Relaxed crystal structures

YPdTl (P-62m), relaxed in PBE:
{"group": "P-62m", "cell": {"a": 7.858, "c": 3.812}, "sites": [["Y", "3f", 0.4031, 0, 0], ["Pd", "1a", 0, 0, 0], ["Pd", "2d", "1/3", "2/3", 0.5], ["Tl", "3g", 0.7329, 0, 0.5]]}

YMgPd (P-62m), relaxed in PBE:
{"group": "P-62m", "cell": {"a": 7.499, "c": 4.047}, "sites": [["Y", "3f", 0.412, 0, 0], ["Pd", "1a", 0, 0, 0], ["Pd", "2d", "1/3", "2/3", 0.5], ["Mg", "3g", 0.7548, 0, 0.5]]}

TiPdGe (P-62m), relaxed in PBE:
{"group": "P-62m", "cell": {"a": 6.652, "c": 3.723}, "sites": [["Ti", "3f", 0.4118, 0, 0], ["Ge", "1a", 0, 0, 0], ["Ge", "2d", "1/3", "2/3", 0.5], ["Pd", "3g", 0.7403, 0, 0.5]]}

ScMgPd (P-62m), relaxed in PBE:
{"group": "P-62m", "cell": {"a": 7.267, "c": 3.837}, "sites": [["Sc", "3f", 0.4091, 0, 0], ["Pd", "1a", 0, 0, 0], ["Pd", "2d", "1/3", "2/3", 0.5], ["Mg", "3g", 0.7458, 0, 0.5]]}

YScPd (P-62m), relaxed in PBE:
{"group": "P-62m", "cell": {"a": 7.133, "c": 4.74}, "sites": [["Y", "3f", 0.4075, 0, 0], ["Pd", "1a", 0, 0, 0], ["Pd", "2d", "1/3", "2/3", 0.5], ["Sc", "3g", 0.7409, 0, 0.5]]}

Sc2Pd (P-62m), relaxed in PBE:
{"group": "P-62m", "cell": {"a": 6.936, "c": 4.523}, "sites": [["Sc", "3f", 0.4113, 0, 0], ["Pd", "1a", 0, 0, 0], ["Pd", "2d", "1/3", "2/3", 0.5], ["Sc", "3g", 0.7404, 0, 0.5]]}

Y3Sc3CoPd2 (P-62m), relaxed in PBE:
{"group": "P-62m", "cell": {"a": 7.151, "c": 4.542}, "sites": [["Y", "3f", 0.3994, 0, 0], ["Co", "1a", 0, 0, 0], ["Pd", "2d", "1/3", "2/3", 0.5], ["Sc", "3g", 0.7514, 0, 0.5]]}

Y3Sc3RuPd2 (P-62m), relaxed in PBE:
{"group": "P-62m", "cell": {"a": 7.192, "c": 4.566}, "sites": [["Y", "3f", 0.4062, 0, 0], ["Ru", "1a", 0, 0, 0], ["Pd", "2d", "1/3", "2/3", 0.5], ["Sc", "3g", 0.7517, 0, 0.5]]}

Y3Sc3FePd2 (P-62m), relaxed in PBE:
{"group": "P-62m", "cell": {"a": 7.241, "c": 4.437}, "sites": [["Y", "3f", 0.403, 0, 0], ["Fe", "1a", 0, 0, 0], ["Pd", "2d", "1/3", "2/3", 0.5], ["Sc", "3g", 0.7571, 0, 0.5]]}

Sc6RuPd2 (P-62m), relaxed in PBE:
{"group": "P-62m", "cell": {"a": 7.047, "c": 4.295}, "sites": [["Sc", "3f", 0.4058, 0, 0], ["Ru", "1a", 0, 0, 0], ["Pd", "2d", "1/3", "2/3", 0.5], ["Sc", "3g", 0.7473, 0, 0.5]]}

Sc6OsPd2 (P-62m), relaxed in PBE:
{"group": "P-62m", "cell": {"a": 7.03, "c": 4.329}, "sites": [["Sc", "3f", 0.404, 0, 0], ["Os", "1a", 0, 0, 0], ["Pd", "2d", "1/3", "2/3", 0.5], ["Sc", "3g", 0.7483, 0, 0.5]]}
